Relaxed structures: amorphous SiO2/HfO2 with an oxide layer of 50% Sr and 50% U

Each slab has the added oxide between SiO2 below and HfO2 above. Learned potentials melted, quenched and relaxed it. DFT then relaxed only its middle, for up to 12 steps.

A slab (Hf24O112Si24Sr4U4), relaxed in r2SCAN:
168
Lattice="10.5 0 0 0 10.5 0 0 0 30" pbc="T T F"
O 8.124 0.929 5.314
O 9.106 3.44 5.515
O 7.974 6.078 5.458
O 7.489 8.835 5.531
O 5.513 0.102 5.627
O 0.269 1.223 5.586
Si 9.298 1.867 5.952
Si 7.098 10.354 5.976
O 2.879 0.58 6.126
O 4.642 2.486 6.219
Si 8.251 4.642 6.237
Si 7.268 7.373 6.212
O 5.643 7.14 6.251
O 6.774 4.021 6.436
O 1.047 9.253 6.391
Si 1.318 0.357 6.507
Si 4.408 0.924 6.511
O 4.247 4.987 6.473
O 2.831 7.26 6.57
Si 5.257 3.793 6.905
Si 4.265 6.544 6.893
Si 1.547 7.996 7.297
O 7.22 0.104 7.588
O 9.171 1.807 7.572
O 9.016 5.047 7.626
O 0.276 7.023 7.58
O 8.074 7.434 7.645
O 1.049 0.831 8.043
O 4.71 0.629 8.101
Si 9.333 6.546 8.2
O 5.75 8.758 8.404
O 5.366 3.629 8.518
O 4.401 6.579 8.515
Si 6.03 10.327 8.641
Si 10.263 1.562 8.725
O 2.059 8.61 8.704
O 2.837 3.448 9.078
O 0.276 2.967 9.37
Si 5.285 7.575 9.448
Si 4.333 3.446 9.763
O 9.305 6.494 9.804
O 9.375 0.878 9.916
O 6.686 6.866 9.945
O 8.529 8.9 10.029
Si 1.552 3.633 10.075
O 6 0.075 10.245
Si 2.094 9.075 10.235
O 0.671 9.806 10.447
O 1.253 5.18 10.495
Si 8.113 7.373 10.476
O 4.51 2.079 10.619
O 3.184 10.252 10.576
Si 9.589 9.96 10.66
O 4.55 8.049 10.757
Si 4.576 0.509 10.945
O 4.472 4.584 10.941
O 1.894 7.767 11.159
O 1.946 2.8 11.422
Si 1.47 6.307 11.669
O 8.104 7.244 12.075
O 9.402 9.825 12.256
Si 4.1 4.957 12.492
O 4.846 0.261 12.569
O 2.719 5.807 12.555
O 0.162 6.483 12.63
Sr 5.66 7.957 12.791
Si 2.233 2.848 13.019
Hf 9.544 8.068 13.335
O 3.642 3.609 13.354
O 5.2 5.68 13.378
O 2.602 1.308 13.533
O 7.884 1.272 13.705
O 0.861 3.247 13.699
Sr 10.407 0.954 13.81
Si 3.966 0.491 13.924
Sr 9.415 4.568 14.085
O 7.642 8.668 14.206
O 0.495 9.105 14.307
O 3.492 9.572 14.525
O 7.07 3.568 14.835
O 4.856 1.201 15.139
O 9.425 7.034 15.15
U 7.356 1.763 15.426
O 9.351 2.391 15.679
Sr 5.089 4.815 15.743
Hf 1.868 9.307 15.714
O 2.032 7.184 15.824
O 6.766 6.581 15.856
O 0.885 0.573 16.066
O 0.223 4.855 16.137
U 7.602 8.253 16.159
O 8.073 10.405 16.16
U 0.368 6.581 16.779
O 5.86 8.707 17.108
Hf 4.262 1.255 17.186
O 6.036 2.748 17.206
Hf 10.263 1.579 17.343
O 2.982 10.154 17.375
O 0.791 8.547 17.517
O 3.24 2.829 17.556
O 9.021 7.42 17.683
O 8.29 1.98 18.097
Si 7.09 3.066 18.45
O 0.707 2.726 18.576
O 0.968 5.522 18.644
O 5.187 0.448 18.651
O 7.516 4.598 18.658
O 4.005 5.213 18.73
O 7.805 9.64 18.845
O 0.241 0.161 18.877
Hf 2.384 3.964 19.011
Hf 5.769 9.075 19.087
Hf 2.277 9.31 19.134
Hf 9.625 8.799 19.175
O 3.878 8.196 19.568
O 6.257 7.204 19.82
O 6.582 2.465 19.894
O 0.97 8.059 19.99
Hf 4.386 6.22 20.342
O 9.114 7.241 20.294
U 7.796 0.88 20.389
Hf 7.645 5.758 20.354
Hf 0.862 1.474 20.504
Hf 0.467 6.179 20.542
O 9.332 2.05 20.639
O 2.311 2.749 20.555
O 2.208 10.427 20.725
O 2.414 5.378 20.835
O 9.3 10.003 20.941
O 6.227 10.13 20.882
O 9.458 4.873 20.955
O 5.87 4.987 20.989
O 0.663 0.904 22.592
O 4.163 0.911 22.588
O 7.663 0.911 22.59
O 0.667 6.154 22.595
O 4.164 6.162 22.593
O 7.663 6.163 22.596
O 0.665 3.628 22.786
O 4.164 3.636 22.789
O 7.667 3.637 22.784
O 0.664 8.878 22.777
O 4.165 8.885 22.791
O 7.663 8.885 22.789
Hf 2.414 4.749 23.078
Hf 5.915 4.754 23.074
Hf 9.418 4.752 23.077
Hf 2.413 9.998 23.07
Hf 5.913 10.002 23.076
Hf 9.415 10 23.071
Hf 0.663 2.16 24.177
Hf 4.163 2.163 24.174
Hf 7.664 2.167 24.173
Hf 0.664 7.415 24.175
Hf 4.163 7.413 24.179
Hf 7.663 7.417 24.18
O 2.413 0.868 24.542
O 5.911 0.873 24.545
O 9.413 0.871 24.544
O 2.417 6.121 24.549
O 5.912 6.123 24.548
O 9.414 6.123 24.548
O 2.412 3.31 24.606
O 5.917 3.314 24.598
O 9.414 3.313 24.603
O 2.409 8.563 24.601
O 5.914 8.565 24.607
O 9.418 8.565 24.6

A slab (Hf24O112Si24Sr4U4), relaxed in r2SCAN:
168
Lattice="10.5 0 0 0 10.5 0 0 0 30" pbc="T T F"
O 7.371 4.934 5.412
O 4.651 5.591 5.384
O 2.756 3.813 5.62
O 6.246 7.569 5.598
O 1.428 1.684 5.659
O 9.384 2.866 5.654
O 9.777 0.232 5.923
Si 6.162 5.963 5.901
O 4.251 1.66 6.086
Si 10.389 1.69 6.227
Si 8.045 3.649 6.24
Si 3.29 5.213 6.202
O 2.093 6.323 6.215
O 6.211 10.37 6.224
Si 2.782 2.344 6.308
O 6.855 2.518 6.263
O 8.3 8.687 6.372
Si 6.706 8.83 6.544
O 0.492 8.458 6.562
Si 5.757 1.38 6.699
Si 9.676 9.382 6.807
Si 1.117 7.121 7.253
O 6.214 5.723 7.506
O 8.59 4.231 7.68
O 3.717 4.89 7.732
O 10.267 6.33 7.739
O 10.495 1.789 7.859
O 2.528 2.356 7.926
O 6.161 8.542 8.041
O 5.701 1.542 8.312
O 9.468 9.701 8.378
O 0.676 4.146 8.544
Si 9.78 4.975 8.505
Si 5.046 5.304 8.538
O 2.06 7.514 8.524
Si 1.121 2.605 8.7
O 8.064 1.044 9.5
Si 5.623 8.835 9.546
O 4.004 8.888 9.471
O 5.849 4.391 9.593
O 4.227 6.33 9.617
Si 6.477 1.177 9.676
Si 3.152 7.556 9.666
Si 9.036 10.27 9.8
O 9.307 5.173 9.988
O 1.51 2.097 10.175
O 5.926 10.274 10.174
O 10.287 0.335 10.641
O 3.73 3.526 10.608
O 6.195 7.785 10.633
O 8.368 9.134 10.713
O 6.149 2.208 10.867
Si 5.342 3.585 10.898
O 2.51 7.572 11.195
Si 2.553 2.605 11.264
Si 7.444 8.167 11.656
O 3.448 1.56 12.129
O 1.744 3.717 12.144
Si 0.05 0.134 12.216
Sr 8.918 4.851 12.179
O 8.156 6.95 12.296
O 5.509 4.242 12.373
Sr 3.386 5.571 12.449
O 0.609 9.115 12.38
Si 2.025 8.408 12.563
O 1.018 1.253 12.849
O 6.73 9.066 12.851
O 3.114 9.548 12.9
O 9.142 0.213 13.022
Si 3.529 0.526 13.379
O 7.281 2.161 13.676
O 2.02 7.295 13.717
O 5.09 0.379 13.779
O 0.436 5.075 13.833
O 9.99 2.837 14.241
U 1.45 3.09 14.188
O 3.288 3.67 14.211
Si 6.087 9.66 14.158
O 7.328 4.789 14.341
U 5.975 3.595 14.6
O 2.809 1.159 14.715
U 8.676 1.244 14.743
O 9.373 7.282 15.029
O 5.31 8.535 15.071
U 0.506 6.466 15.314
O 7.165 10.265 15.255
O 5.147 5.035 15.742
O 9.799 0.275 15.825
O 5.109 2.146 15.944
O 2.012 5.251 15.891
O 7.676 2.814 16.186
O 1.364 2.514 16.32
Si 4.667 8.786 16.539
O 10.027 4.893 16.622
O 3.515 9.942 16.572
O 0.734 8.068 16.727
Hf 3.166 1.522 16.767
O 3.665 7.527 16.902
Sr 8.501 8.707 16.936
Hf 3.744 5.412 17.118
Hf 6.474 1.654 17.511
O 3.32 3.479 17.57
Hf 8.384 4.269 17.703
O 5.74 9.246 17.663
Hf 1.045 3.905 17.842
Hf 2.117 8.849 17.893
O 1.855 0.391 18.187
O 7.991 0.522 18.156
O 8.09 6.131 18.341
O 4.712 1.158 18.423
O 1.783 5.711 18.442
O 6.742 3.219 18.579
O 9.769 3.394 18.679
O 4.844 5.575 18.698
O 3.698 8.396 19.405
O 1.778 2.921 19.545
O 1.101 8.42 19.523
O 8.778 8.693 19.46
Hf 4.973 9.947 19.646
Sr 4.564 3.314 19.998
Hf 8.358 10.496 20.002
Hf 1.498 1.123 20.083
Hf 1.306 6.635 20.197
Hf 4.862 6.842 20.211
Hf 8.118 6.933 20.155
O 6.258 8.307 20.162
O 6.498 0.419 20.638
O 10.149 0.53 20.642
O 9.967 6.019 20.622
O 3.268 0.396 20.659
O 6.548 5.743 20.742
O 3.113 5.834 20.772
O 1.333 1.786 22.345
O 4.828 1.785 22.339
O 8.337 1.788 22.337
O 1.334 7.035 22.341
O 4.831 7.036 22.341
O 8.334 7.039 22.339
O 1.332 4.513 22.535
O 4.829 4.514 22.53
O 8.331 4.516 22.532
O 1.334 9.761 22.533
O 4.83 9.764 22.537
O 8.333 9.768 22.533
Hf 3.081 0.382 22.83
Hf 6.581 0.381 22.824
Hf 10.085 0.384 22.826
Hf 3.08 5.633 22.826
Hf 6.58 5.633 22.825
Hf 10.081 5.633 22.825
Hf 1.331 3.048 23.927
Hf 4.829 3.047 23.92
Hf 8.331 3.046 23.92
Hf 1.332 8.297 23.924
Hf 4.831 8.297 23.925
Hf 8.332 8.3 23.921
O 3.082 1.759 24.299
O 6.582 1.758 24.29
O 10.082 1.758 24.296
O 6.578 4.197 24.346
O 3.081 7.008 24.297
O 6.583 7.008 24.293
O 10.082 7.01 24.293
O 6.582 9.449 24.35
O 3.081 4.2 24.352
O 10.079 4.199 24.35
O 3.08 9.449 24.357
O 10.082 9.451 24.351

A slab (Hf24O112Si24Sr4U4), relaxed in r2SCAN:
168
Lattice="10.5 0 0 0 10.5 0 0 0 30" pbc="T T F"
O 0.847 8.879 5.184
O 0.932 1.259 5.4
O 0.265 6.257 5.511
O 2.784 7.264 5.527
Si 1.23 7.497 5.955
Si 0.783 10.255 6.036
O 1.045 3.868 6.105
O 5.348 8.243 6.137
O 8.918 4.305 6.174
O 4.71 5.647 6.264
Si 10.377 4.962 6.418
Si 4.135 7.156 6.384
Si 1.398 2.364 6.529
O 9.794 10.191 6.632
O 8.168 1.87 6.755
O 2.973 2.084 6.831
O 4.761 0.127 6.921
O 6.418 3.913 6.952
Si 7.937 3.423 7.128
O 7.31 9.97 7.137
O 2.071 10.156 7.054
Si 5.804 9.42 7.205
Si 8.584 0.428 7.379
Si 3.33 0.616 7.46
Si 5.347 4.935 7.58
O 1.03 7.616 7.584
O 0.608 2.029 7.91
O 3.703 7.353 7.942
O 10.328 5.417 7.981
O 4.253 4.157 8.489
O 5.888 6.121 8.602
O 8.192 3.64 8.702
Si 0.256 6.779 8.749
O 5.713 8.797 8.709
O 9.165 0.664 8.901
Si 4.938 7.411 8.999
O 3.46 0.611 9.068
Si 10.477 1.494 9.299
O 9.671 7.757 9.495
O 1.537 6.461 9.836
Si 3.995 3.603 9.98
O 1.046 0.587 10.086
Si 8.945 3.858 10.143
O 10.117 2.713 10.267
O 5.382 2.848 10.274
Si 2.613 0.909 10.389
O 2.78 2.591 10.438
O 4.139 7.375 10.403
O 9.593 5.217 10.585
Si 2.839 6.429 10.793
O 3.627 4.942 10.857
O 8.511 9.764 10.949
Si 9.295 8.323 11.002
O 7.821 3.424 11.242
Si 6.406 2.742 11.52
O 2.948 0.284 11.812
O 6.58 1.136 11.762
O 8.146 7.363 11.768
O 0.042 8.241 12.001
Si 7.791 0.112 12.137
O 2.581 6.661 12.37
O 5.682 3.693 12.63
Sr 10.226 5.928 12.684
O 8.904 1.107 12.782
O 5.841 7.019 12.991
Sr 2.018 2.086 13.106
Si 7.283 7.811 13.091
O 7.168 9.446 13.123
U 4.551 5.386 13.288
Sr 1.891 8.954 13.412
O 3.262 4.085 13.515
O 0.343 0.158 14.239
Si 9.691 1.262 14.198
O 0.003 2.765 14.288
O 8.081 7.341 14.437
O 6.388 4.977 14.791
O 9.515 4.99 14.95
O 3.955 6.071 15.035
O 8.491 1.357 15.306
O 2.496 1.701 15.427
Si 0.141 3.949 15.488
O 1.618 4.573 15.683
O 1.258 8.025 15.887
U 7.611 5.705 15.951
Sr 9.54 8.846 16.215
O 3.173 9.7 16.279
U 3.571 1.217 16.837
O 4.211 3.27 16.788
Hf 3.219 5.101 16.775
O 6.214 7.253 16.819
O 10.228 3.316 16.935
Si 2.361 8.441 16.977
O 5.321 0.51 17.083
O 8.746 6.526 17.071
O 10.073 0.462 17.199
Hf 8.731 1.938 17.181
O 7.364 3.81 17.189
O 3.32 7.166 17.465
O 4.935 5.282 18.293
O 1.8 9.113 18.401
O 2.284 4.786 18.504
O 7.198 1.599 18.587
O 1.913 1.769 18.596
Hf 5.882 3.463 18.574
U 5.519 7.37 18.677
O 6.872 9.023 18.806
O 9.613 9.014 18.817
O 4.337 9.16 18.878
O 4.551 1.876 18.972
O 9.948 5.218 18.962
Hf 0.383 0.085 19.058
O 9.747 2.004 19.07
Hf 0.542 3.643 19.107
Hf 5.76 0.159 19.295
O 7.209 6.78 19.798
O 7.22 3.761 20.072
Hf 8.404 8.825 20.301
Hf 3.054 1.877 20.402
Hf 2.978 5.301 20.416
Hf 8.644 5.417 20.384
Hf 2.881 8.757 20.351
O 1.907 0.087 20.546
Hf 8.298 1.923 20.469
O 1.971 7.032 20.485
O 7.183 0.174 20.716
O 1.807 3.608 20.68
O 4.373 3.723 20.749
O 4.487 7.219 20.683
O 9.678 0.138 20.816
O 4.454 0.215 20.887
O 9.675 3.605 20.916
O 9.496 7.188 20.947
O 3.268 1.905 22.5
O 8.515 1.903 22.496
O 3.263 5.397 22.502
O 8.512 5.397 22.503
O 3.266 8.896 22.503
O 8.514 8.894 22.501
O 0.54 1.9 22.696
O 5.792 1.899 22.692
O 0.538 5.399 22.705
O 5.789 5.397 22.699
O 0.54 8.896 22.699
O 5.79 8.897 22.696
Hf 4.678 0.149 22.985
Hf 9.928 0.148 22.983
Hf 4.674 3.648 22.984
Hf 9.925 3.648 22.988
Hf 4.675 7.146 22.986
Hf 9.925 7.148 22.992
Hf 2.012 1.899 24.083
Hf 7.262 1.899 24.08
Hf 2.011 5.397 24.088
Hf 7.26 5.397 24.087
Hf 2.011 8.896 24.087
Hf 7.26 8.896 24.084
O 0.865 0.149 24.51
O 6.115 0.15 24.509
O 3.305 0.15 24.455
O 8.554 0.151 24.45
O 0.863 3.646 24.515
O 3.303 3.648 24.458
O 6.113 3.647 24.509
O 8.554 3.647 24.46
O 3.303 7.147 24.456
O 6.112 7.148 24.512
O 8.552 7.148 24.462
O 0.862 7.15 24.519
